Relaxed structures: Fm-3m NaBr(100) on P-3m1 TiS2(0001)

3 cells of NaBr(100) on 5 of TiS2(0001), with [001] along [1-100]; the film is strained by +0.3% and −3.5% in the plane and +0.8% along its normal. The learned potential PET-MAD placed the film on the substrate, for up to three pairs of terminations. DFT then relaxed up to 6 Å on each side of the interface, with the rest of the substrate held and the rest of the film rigid, and the same atoms of each slab alone.

The interface (21 Br, 21 Na, 40 S and 20 Ti atoms), relaxed in r2SCAN+rVV10:
102
Lattice="0 5.9101 0 -8.5304 -2.955 0 0 0 56" pbc="T T F"
S -6.826 -1.976 7.505
S -5.12 0.979 7.505
S -1.708 0.979 7.505
S -3.414 3.934 7.505
S -0.002 3.934 7.505
Ti -6.829 -0.013 8.916
Ti -3.417 -0.013 8.916
Ti -5.123 2.942 8.916
Ti -1.711 2.942 8.916
Ti -0.005 5.897 8.916
S -5.12 -0.99 10.321
S -6.826 1.965 10.321
S -3.414 1.965 10.321
S -0.002 1.965 10.321
S -1.708 4.92 10.321
S -6.824 -1.97 13.231
S -5.118 0.985 13.231
S -1.706 0.985 13.231
S -3.412 3.94 13.231
S 0 3.94 13.231
Ti -6.824 0 14.637
Ti -3.412 0 14.637
Ti 0 0 14.637
Ti -5.118 2.955 14.637
Ti -1.706 2.955 14.637
S -5.118 -0.985 16.044
S -6.824 1.97 16.044
S -3.412 1.97 16.044
S 0 1.97 16.044
S -1.706 4.925 16.044
S -6.824 -1.97 18.955
S -5.118 0.985 18.955
S -1.706 0.985 18.955
S -3.412 3.94 18.955
S 0 3.94 18.955
Ti -6.824 0 20.361
Ti -3.412 0 20.361
Ti 0 0 20.361
Ti -5.118 2.955 20.361
Ti -1.706 2.955 20.361
S -5.118 -0.985 21.768
S -6.824 1.97 21.768
S -3.412 1.97 21.768
S 0 1.97 21.768
S -1.706 4.925 21.768
S -6.826 -1.972 24.674
S -5.123 0.983 24.674
S -1.71 0.989 24.667
S -3.419 3.942 24.671
S 0 3.943 24.67
Ti -6.828 -0.005 26.081
Ti -3.414 0.002 26.073
Ti -0.003 0.003 26.07
Ti -5.12 2.948 26.081
Ti -1.709 2.961 26.063
S -5.119 -0.991 27.485
S -6.827 1.965 27.485
S -3.408 1.972 27.481
S -0.008 1.974 27.479
S -1.707 4.934 27.474
Br -7.514 -2.378 30.663
Na -1.83 0.544 30.706
Na -7.517 0.575 30.695
Br -4.676 0.59 30.658
Na -4.673 3.541 30.693
Br -1.831 3.493 30.677
Na -7.516 -2.382 33.625
Br -7.517 0.573 33.639
Na -4.675 0.577 33.623
Br -1.83 0.562 33.642
Br -4.674 3.531 33.638
Na -1.831 3.517 33.63
Br -7.517 -2.384 36.6
Na -7.517 0.571 36.6
Br -4.674 0.571 36.6
Na -1.83 0.571 36.6
Na -4.674 3.526 36.6
Br -1.83 3.526 36.6
Na -7.517 -2.384 39.57
Br -7.517 0.571 39.57
Na -4.674 0.571 39.57
Br -1.83 0.571 39.57
Br -4.674 3.526 39.57
Na -1.83 3.526 39.57
Br -7.517 -2.384 42.54
Na -7.517 0.571 42.54
Br -4.674 0.571 42.54
Na -1.83 0.571 42.54
Na -4.674 3.526 42.54
Br -1.83 3.526 42.54
Na -7.507 -2.379 45.528
Br -7.511 0.57 45.491
Na -4.663 0.576 45.528
Br -1.824 0.57 45.491
Br -4.667 3.525 45.491
Na -1.82 3.531 45.528
Na -7.512 0.571 48.404
Na -1.825 0.571 48.404
Na -4.668 3.526 48.404
Br -7.511 -2.387 48.546
Br -4.668 0.568 48.546
Br -1.825 3.523 48.546

The strained slab of Fm-3m NaBr(100) alone (21 Br and 21 Na atoms), relaxed in r2SCAN+rVV10:
42
Lattice="0 5.9101 0 -8.5304 -2.955 0 0 0 32" pbc="T T F"
Br -7.51 -2.387 7.027
Br -4.67 0.574 7.027
Br -1.825 3.524 7.032
Na -7.512 0.57 7.168
Na -1.823 0.567 7.172
Na -4.671 3.534 7.171
Na -7.516 -2.388 10.029
Na -4.671 0.577 10.032
Na -1.829 3.528 10.03
Br -7.515 0.569 10.075
Br -1.828 0.57 10.078
Br -4.668 3.529 10.078
Br -7.519 -2.382 13.028
Na -7.519 0.573 13.028
Br -4.676 0.573 13.028
Na -1.832 0.573 13.028
Na -4.676 3.528 13.028
Br -1.832 3.528 13.028
Na -7.519 -2.382 15.998
Br -7.519 0.573 15.998
Na -4.676 0.573 15.998
Br -1.832 0.573 15.998
Br -4.676 3.528 15.998
Na -1.832 3.528 15.998
Br -7.519 -2.382 18.967
Na -7.519 0.573 18.967
Br -4.676 0.573 18.967
Na -1.832 0.573 18.967
Na -4.676 3.528 18.967
Br -1.832 3.528 18.967
Br -7.513 0.572 21.918
Br -1.826 0.572 21.918
Br -4.669 3.527 21.918
Na -7.509 -2.377 21.956
Na -4.666 0.578 21.956
Na -1.822 3.533 21.956
Na -7.514 0.573 24.832
Na -1.827 0.573 24.832
Na -4.67 3.528 24.832
Br -7.514 -2.385 24.973
Br -4.67 0.571 24.973
Br -1.827 3.526 24.973
